Relaxed structures from a DFT study of the As vacancy at the Ga core of the 90° Shockley partial in GaAs (F-43m)

They can include metastable forms and reference structures, such as a clean host or a free molecule. Learned potentials proposed many of the starting structures, and made any amorphous part.

The defect in the dipole's cell (As287Ga288, charge +3), relaxed in r2SCAN:
575
Lattice="19.6274 -19.6999 0.0151 21.968 19.6999 -0.0305 0 0 16.0337" pbc="T T T"
As 20.442 -16.827 0.016
Ga 22.728 -15.994 0.021
As 15.685 -13.536 0.015
As 22.626 -13.54 0.014
Ga 18.006 -12.714 0.013
Ga 24.907 -12.687 0.017
As 10.978 -10.271 0.024
As 17.969 -10.251 0.009
As 24.88 -10.242 0.008
Ga 13.303 -9.42 0.019
Ga 20.288 -9.436 0.007
As 20.318 -6.976 0.003
As 27.198 -6.983 0.001
As 13.335 -6.927 0.007
Ga 8.578 -6.158 0.013
Ga 22.637 -6.154 0.001
Ga 29.503 -6.194 0.017
Ga 15.685 -6.123 0.02
As 8.483 -3.696 0.003
As 15.783 -3.653 0.03
As 22.751 -3.693 -0.006
As 29.56 -3.739 0.011
Ga 3.799 -2.873 0.011
Ga 18.155 -2.852 0.012
As 18.425 -0.403 0.049
Ga 1.121 0.416 0.023
Ga 7.822 0.411 0.038
Ga 20.785 0.428 0.007
As 35.455 2.821 0.005
As 21.125 2.87 -0.002
Ga 23.464 3.705 -0.006
Ga 37.767 3.705 -0.01
Ga 16.682 3.801 -0.004
As 30.6 6.093 0.031
As 16.725 6.222 0.002
As 23.575 6.158 -0.003
Ga 32.939 6.937 0.001
Ga 19.021 7.014 -0.004
Ga 25.907 6.965 0.002
As 12.134 9.431 -0.013
As 25.941 9.426 -0.002
As 19.029 9.453 0.002
Ga 14.432 10.222 0.026
Ga 28.266 10.237 0.011
Ga 21.326 10.272 -0.007
As 21.282 12.724 -0.01
As 28.235 12.703 -0.007
Ga 16.693 13.473 -0.009
Ga 23.582 13.541 -0.014
As 23.471 15.996 -0.023
Ga 18.859 16.802 -0.02
As 3.47 -0.419 0.08
Ga 14.013 0.678 0.116
Ga 30.586 3.607 0.084
As 14.407 12.656 0.068
Ga 31.874 -3.012 0.215
Ga 11.667 0.905 0.614
As 32.436 -0.624 0.724
As 34.732 -0.616 1.739
As 12.177 -3.495 1.911
As 28.779 -0.477 1.944
Ga 24.316 0.426 1.924
As 10.998 2.883 1.928
Ga 8.698 7.023 1.95
As 16.995 -16.818 2.016
Ga 19.298 -15.986 2.021
As 19.175 -13.533 2.016
As 26.059 -13.53 2.004
Ga 14.472 -12.757 2.02
Ga 21.478 -12.714 2.015
As 14.465 -10.27 2.017
As 21.439 -10.259 2.01
As 28.306 -10.25 1.991
Ga 30.612 -9.49 1.999
Ga 9.811 -9.431 2.03
Ga 16.8 -9.443 2.014
Ga 23.739 -9.433 2.01
As 30.604 -7.068 2.007
As 16.837 -6.971 2.014
As 23.764 -6.981 2.005
As 9.81 -6.932 2.015
Ga 19.176 -6.158 2.009
Ga 26.068 -6.171 2.002
Ga 12.143 -6.06 1.984
As 5.008 -3.691 2.021
As 19.294 -3.696 2.007
As 26.157 -3.716 1.996
Ga 35.109 -3.034 2.009
Ga 21.635 -2.863 1.997
Ga 28.463 -2.933 2.011
Ga 7.309 -2.817 2.012
Ga 14.634 -2.744 2.011
As 21.956 -0.415 1.97
Ga 39.297 0.431 1.978
As 4.263 2.866 2.005
As 17.693 2.88 2.01
As 24.627 2.87 1.986
Ga 34.16 3.561 2.009
Ga 6.523 3.725 1.984
Ga 20.012 3.701 2.005
Ga 27.005 3.662 1.996
Ga 13.224 3.844 1.976
As 27.082 6.13 2
As 34.103 6.062 1.997
As 20.121 6.156 2.002
As 13.273 6.256 1.993
Ga 29.433 6.923 2.041
Ga 15.579 7.006 2.006
Ga 22.433 6.985 2.002
As 15.584 9.436 2.025
As 22.468 9.443 2
As 29.455 9.411 2.015
Ga 17.877 10.254 2.007
Ga 24.783 10.26 2
As 17.837 12.698 2.007
As 24.753 12.722 1.995
Ga 20.123 13.53 1.997
Ga 27.066 13.546 1.994
As 20.015 15.982 1.986
Ga 22.296 16.819 1.985
As 21.995 19.277 1.999
Ga 32.891 -6.293 2.115
Ga 4.663 0.421 2.076
Ga 17.297 0.442 2.068
As 31.708 2.765 2.137
As 32.855 -3.865 2.241
As 7.067 -0.366 2.198
As 14.893 -0.302 2.171
Ga 31.028 0.392 2.449
As 38.092 -0.428 3.916
Ga 27.633 0.401 3.9
Ga 35.703 0.413 3.879
As 9.865 6.256 3.938
As 20.463 -16.824 4.022
Ga 22.752 -15.996 4.023
As 15.68 -13.547 4.019
As 22.629 -13.547 4.018
Ga 18.002 -12.721 4.017
Ga 24.916 -12.723 4.01
As 10.977 -10.282 4.031
As 17.97 -10.26 4.015
As 24.868 -10.278 4.009
Ga 27.158 -9.473 4
Ga 13.297 -9.413 4.01
Ga 20.289 -9.443 4.013
As 20.322 -6.984 4.01
As 27.155 -7.042 4.006
As 13.318 -6.91 3.995
Ga 29.464 -6.329 4.012
Ga 22.636 -6.156 4.007
Ga 8.622 -6.137 4.03
Ga 15.678 -6.127 4.01
As 29.455 -3.916 4
As 36.243 -3.761 4.032
As 15.77 -3.656 4.002
As 22.749 -3.7 4
As 8.552 -3.624 4.032
Ga 10.965 -3.215 3.998
Ga 3.802 -2.879 4.026
Ga 18.157 -2.86 4.007
Ga 25.066 -2.877 3.997
As 3.515 -0.422 4.049
As 18.494 -0.414 4.009
As 25.328 -0.424 3.969
Ga 1.173 0.425 4.013
Ga 20.857 0.427 3.991
As 28.143 2.822 4.024
As 7.652 2.9 3.99
As 14.287 2.932 3.971
As 21.142 2.873 4.002
As 35.424 2.854 3.997
Ga 16.591 3.725 4.003
Ga 23.481 3.701 3.994
Ga 37.763 3.695 3.981
Ga 9.86 3.84 3.965
As 16.683 6.168 4.011
As 23.587 6.159 4
Ga 32.939 6.922 4.011
Ga 18.989 6.981 4.003
Ga 25.919 6.971 4.002
Ga 12.148 7.056 3.99
As 19.016 9.428 4.007
As 25.954 9.438 4.002
As 12.132 9.472 4.006
Ga 14.445 10.215 4.036
Ga 21.316 10.259 4.005
Ga 28.283 10.255 4.013
As 21.28 12.713 4.001
As 28.261 12.735 4.002
Ga 16.694 13.492 4.019
Ga 23.581 13.535 3.999
As 23.473 15.99 3.991
Ga 18.86 16.821 3.982
Ga 13.52 0.569 4.141
Ga 30.569 3.6 4.133
As 30.593 6.085 4.075
As 14.426 12.638 4.079
Ga 31.665 -3.041 4.244
Ga 8.412 0.526 4.164
As 31.145 -0.639 4.771
Ga 10.96 0.578 4.931
As 28.839 -0.625 5.759
As 34.781 -0.481 5.925
Ga 39.268 0.422 5.929
As 10.977 2.916 5.898
Ga 13.201 3.835 5.915
As 16.976 -16.824 6.018
Ga 19.288 -15.996 6.021
As 19.167 -13.541 6.023
As 26.068 -13.523 6.014
Ga 14.509 -12.713 6.022
Ga 21.473 -12.724 6.02
As 21.432 -10.268 6.018
As 28.313 -10.252 6.003
As 14.482 -10.241 6.011
Ga 30.611 -9.47 6.031
Ga 9.812 -9.436 6.04
Ga 16.813 -9.43 6.016
Ga 23.732 -9.446 6.01
As 16.845 -6.964 6.007
As 23.751 -6.996 6.012
As 30.603 -7.045 6.039
As 9.816 -6.939 6.039
Ga 19.182 -6.156 6.011
Ga 26.056 -6.203 6.011
Ga 12.159 -6.111 6.021
As 26.119 -3.758 6.009
As 5.018 -3.696 6.027
As 19.301 -3.697 6.004
Ga 28.419 -3.028 5.986
Ga 21.642 -2.864 6.005
Ga 35.081 -2.943 6.018
Ga 14.645 -2.824 6.019
As 7.036 -0.377 6.031
As 14.95 -0.365 5.956
As 21.948 -0.416 6.003
Ga 4.659 0.428 6.033
Ga 17.371 0.437 5.995
Ga 24.281 0.436 5.992
As 4.28 2.873 6.007
As 17.687 2.879 6.006
As 24.61 2.878 6.006
Ga 6.543 3.733 5.994
Ga 20.017 3.703 6.005
Ga 26.972 3.69 6.001
Ga 34.24 3.68 6.039
As 27.071 6.15 6.014
As 34.156 6.142 6.014
As 13.264 6.246 5.998
As 20.121 6.157 6.007
Ga 8.715 7.015 5.962
Ga 15.571 7.001 6.013
Ga 22.438 6.982 6.005
As 15.582 9.431 6.04
As 22.471 9.439 6.008
As 29.45 9.43 6.027
Ga 17.879 10.239 6.011
Ga 24.787 10.257 6.009
As 17.847 12.68 6.011
As 24.758 12.719 6.003
Ga 20.126 13.537 6.003
Ga 27.073 13.542 6.012
As 20.019 15.993 5.99
Ga 22.302 16.828 5.992
As 22.003 19.286 5.966
Ga 32.899 -6.282 6.093
As 12.21 -3.58 6.053
Ga 7.32 -2.827 6.069
Ga 29.417 6.952 6.053
As 32.866 -3.851 6.173
As 31.91 2.819 6.152
Ga 32.552 0.438 6.458
As 10.634 -0.3 7.615
As 25.488 -0.424 7.931
Ga 27.887 0.414 7.894
Ga 35.938 0.388 7.879
Ga 9.869 3.79 7.907
As 20.461 -16.823 8.022
Ga 22.751 -15.995 8.021
As 15.684 -13.535 8.03
As 22.636 -13.54 8.02
Ga 18.004 -12.712 8.029
Ga 24.916 -12.686 8.004
As 10.978 -10.275 8.047
As 17.968 -10.25 8.025
As 24.882 -10.242 8.012
Ga 13.308 -9.441 8.021
Ga 20.288 -9.437 8.022
Ga 27.181 -9.433 8.007
As 13.346 -6.959 8.009
As 20.318 -6.977 8.02
As 27.198 -6.987 8.017
Ga 15.694 -6.152 8.014
Ga 22.637 -6.155 8.017
Ga 29.501 -6.194 8.036
Ga 8.611 -6.123 8.046
As 36.233 -3.788 8.005
As 15.805 -3.684 8.003
As 22.753 -3.694 8.013
As 29.558 -3.739 8.03
Ga 3.826 -2.865 8.038
Ga 18.176 -2.87 8.01
Ga 25.075 -2.866 8.008
Ga 10.858 -2.744 7.998
As 3.551 -0.406 8.045
As 18.485 -0.42 7.993
As 38.238 -0.435 7.962
Ga 1.171 0.423 8.011
Ga 8.149 0.449 8.037
Ga 20.829 0.427 7.993
Ga 14.36 0.659 8.024
As 35.454 2.822 8.021
As 7.652 2.885 8.005
As 21.134 2.872 8.008
As 28.181 2.85 7.982
As 14.282 3.047 7.982
Ga 23.473 3.71 8.008
Ga 37.766 3.707 8.005
Ga 16.631 3.759 8.011
As 30.6 6.092 8.05
As 9.856 6.217 7.96
As 16.696 6.191 8.018
As 23.581 6.164 8.013
Ga 32.939 6.935 8.021
Ga 12.138 7.019 8.003
Ga 19.004 6.993 8.014
Ga 25.914 6.974 8.019
As 12.135 9.438 8.012
As 19.021 9.439 8.019
As 25.951 9.438 8.017
Ga 14.434 10.224 8.045
Ga 21.322 10.267 8.012
Ga 28.277 10.255 8.031
As 21.286 12.723 8.008
As 28.261 12.728 8.019
Ga 16.693 13.473 8.008
Ga 23.59 13.546 8.008
As 23.49 16.004 7.997
Ga 18.857 16.801 7.996
As 8.552 -3.649 8.055
Ga 30.586 3.607 8.102
As 14.406 12.658 8.087
Ga 31.871 -3.013 8.233
As 32.431 -0.625 8.743
As 34.728 -0.615 9.756
Ga 11.121 0.641 9.765
As 12.224 -3.62 9.917
Ga 24.316 0.426 9.942
As 16.999 -16.814 10.026
Ga 19.303 -15.983 10.027
As 19.177 -13.53 10.029
As 26.051 -13.497 10.004
Ga 14.473 -12.756 10.037
Ga 21.482 -12.713 10.024
As 14.465 -10.27 10.034
As 21.438 -10.258 10.025
As 28.309 -10.254 10.006
Ga 30.612 -9.487 10.023
Ga 16.798 -9.441 10.032
Ga 23.74 -9.436 10.02
As 30.603 -7.067 10.027
As 16.832 -6.967 10.033
As 23.762 -6.982 10.022
As 9.82 -6.926 10.045
Ga 19.172 -6.158 10.025
Ga 26.068 -6.175 10.019
Ga 12.163 -6.104 9.987
As 5.043 -3.667 10.048
As 19.291 -3.695 10.024
As 26.155 -3.718 10.015
Ga 35.107 -3.032 10.025
Ga 14.635 -2.866 9.99
Ga 21.634 -2.863 10.013
Ga 28.46 -2.933 10.03
As 28.774 -0.476 9.966
As 15.07 -0.413 10.046
As 21.954 -0.414 9.986
Ga 4.71 0.434 10.047
Ga 17.441 0.437 10.01
Ga 39.301 0.434 9.974
As 4.26 2.873 10.015
As 17.696 2.881 10.014
As 24.631 2.87 10
As 10.915 3.027 9.977
Ga 34.16 3.561 10.026
Ga 20.021 3.708 10.011
Ga 27.007 3.664 10.012
Ga 6.5 3.772 9.984
Ga 13.214 3.807 10.035
As 27.085 6.132 10.017
As 34.104 6.062 10.016
As 13.259 6.229 10.017
As 20.124 6.159 10.017
Ga 8.703 7.018 9.964
Ga 15.569 6.991 10.029
Ga 22.438 6.991 10.017
As 15.578 9.423 10.042
As 22.474 9.448 10.017
As 29.458 9.416 10.034
Ga 17.872 10.245 10.024
Ga 24.79 10.271 10.018
As 17.835 12.691 10.023
As 24.768 12.734 10.013
Ga 20.121 13.527 10.012
Ga 27.085 13.567 10.022
As 20.015 15.98 9.999
Ga 22.295 16.819 9.995
As 22.001 19.278 9.973
Ga 9.81 -9.421 10.053
Ga 32.89 -6.292 10.133
Ga 7.36 -2.793 10.077
As 7.135 -0.326 10.146
Ga 29.434 6.927 10.059
As 31.708 2.764 10.156
As 32.854 -3.864 10.258
Ga 31.024 0.392 10.47
As 11.764 -0.438 11.829
As 38.103 -0.426 11.922
Ga 27.625 0.402 11.921
Ga 35.71 0.414 11.893
As 20.452 -16.824 12.031
Ga 22.738 -15.99 12.036
As 15.681 -13.541 12.038
As 22.624 -13.543 12.03
Ga 18.003 -12.717 12.034
Ga 24.908 -12.714 12.026
As 10.979 -10.281 12.048
As 17.967 -10.253 12.036
As 24.865 -10.273 12.025
Ga 27.159 -9.477 12.017
Ga 13.301 -9.412 12.034
Ga 20.287 -9.439 12.031
As 20.315 -6.978 12.031
As 27.155 -7.045 12.022
As 13.32 -6.92 12.021
Ga 29.462 -6.327 12.03
Ga 22.633 -6.156 12.026
Ga 15.672 -6.124 12.035
As 29.454 -3.915 12.018
As 36.243 -3.762 12.046
As 22.741 -3.698 12.022
As 15.764 -3.647 12.038
Ga 3.789 -2.877 12.031
Ga 18.151 -2.857 12.025
Ga 25.06 -2.877 12.015
Ga 11.134 -2.848 11.973
As 3.48 -0.419 11.995
As 18.482 -0.409 12.044
As 25.317 -0.423 11.992
Ga 1.151 0.424 11.991
Ga 20.848 0.427 12.009
As 28.141 2.822 12.041
As 14.297 2.912 12.008
As 21.145 2.874 12.01
As 35.428 2.855 12.012
As 7.557 3.015 12.026
Ga 16.608 3.716 12.025
Ga 23.484 3.703 12.006
Ga 37.767 3.698 11.995
Ga 9.813 3.865 12.034
As 16.684 6.159 12.029
As 23.592 6.163 12.014
As 9.841 6.274 11.982
Ga 32.94 6.924 12.028
Ga 12.138 7.038 12.022
Ga 18.99 6.976 12.022
Ga 25.924 6.98 12.017
As 19.014 9.423 12.023
As 25.965 9.45 12.018
As 12.132 9.458 12.024
Ga 21.314 10.256 12.021
Ga 28.295 10.281 12.029
As 21.276 12.71 12.016
As 28.298 12.767 12.02
Ga 16.693 13.49 12.034
Ga 23.577 13.533 12.012
As 23.463 15.988 12.001
Ga 18.859 16.821 11.995
Ga 8.658 -6.042 12.053
As 8.672 -3.528 12.058
Ga 14.038 0.481 12.067
As 30.594 6.086 12.091
Ga 14.441 10.209 12.054
As 14.425 12.634 12.095
Ga 30.568 3.6 12.151
Ga 31.664 -3.04 12.261
Ga 8.032 0.63 12.281
As 31.145 -0.638 12.79
Ga 10.232 0.613 13.368
As 28.838 -0.624 13.777
As 34.789 -0.48 13.941
Ga 39.272 0.42 13.941
As 16.973 -16.825 14.034
Ga 19.284 -15.997 14.038
As 19.167 -13.542 14.04
As 26.04 -13.495 14.05
Ga 14.51 -12.706 14.045
Ga 21.473 -12.724 14.039
As 21.431 -10.268 14.036
As 14.48 -10.231 14.041
As 28.307 -10.247 14.029
Ga 30.609 -9.472 14.046
Ga 9.811 -9.424 14.05
Ga 16.81 -9.418 14.04
Ga 23.732 -9.448 14.032
As 23.751 -6.998 14.03
As 9.821 -6.929 14.05
As 16.835 -6.948 14.04
Ga 26.055 -6.204 14.027
Ga 12.161 -6.087 14.042
Ga 19.174 -6.146 14.035
As 26.118 -3.758 14.025
As 4.988 -3.714 14.032
As 19.284 -3.684 14.034
Ga 28.418 -3.027 14.003
Ga 21.628 -2.86 14.027
Ga 35.084 -2.942 14.034
Ga 7.28 -2.826 14.027
As 21.915 -0.409 14.038
Ga 24.259 0.436 14.015
As 4.226 2.876 14.035
As 10.95 2.92 13.965
As 17.707 2.877 14.026
As 24.602 2.878 14.023
Ga 20.026 3.701 14.016
Ga 26.967 3.69 14.017
Ga 13.229 3.767 14.013
As 27.07 6.15 14.03
As 34.159 6.143 14.03
As 13.258 6.199 14.011
As 20.126 6.155 14.023
Ga 8.697 7.022 14.005
Ga 15.563 6.985 14.035
Ga 22.439 6.979 14.019
As 22.468 9.435 14.022
As 29.451 9.432 14.041
Ga 17.875 10.234 14.028
Ga 24.783 10.25 14.021
As 17.843 12.676 14.026
As 24.747 12.709 14.016
Ga 20.122 13.535 14.017
Ga 27.058 13.531 14.014
As 20.013 15.991 14.004
Ga 22.294 16.828 14.003
As 22.007 19.289 13.972
As 30.603 -7.046 14.054
Ga 32.899 -6.283 14.109
As 12.225 -3.593 14.055
Ga 14.634 -2.806 14.069
As 6.728 -0.411 14.071
As 14.986 -0.354 14.136
Ga 4.452 0.416 14.055
Ga 17.359 0.435 14.06
Ga 34.244 3.681 14.055
Ga 6.474 3.772 14.052
Ga 29.416 6.954 14.067
As 15.577 9.419 14.055
As 32.869 -3.851 14.188
As 31.913 2.82 14.167
Ga 32.558 0.439 14.473
As 10.063 -0.468 15.598
Ga 10.781 -2.823 15.937
As 25.483 -0.423 15.946
Ga 27.885 0.415 15.909
Ga 35.946 0.387 15.898
Ga 27.177 -9.426 16.03
As 36.235 -3.788 16.022
Ga 25.073 -2.865 16.023
As 38.251 -0.434 15.983
As 7.631 2.881 16.015
As 28.178 2.851 15.997
As 14.402 3.066 16.023
Ga 9.868 3.782 15.983
As 9.848 6.211 15.994
Ga 12.138 7.009 16.013
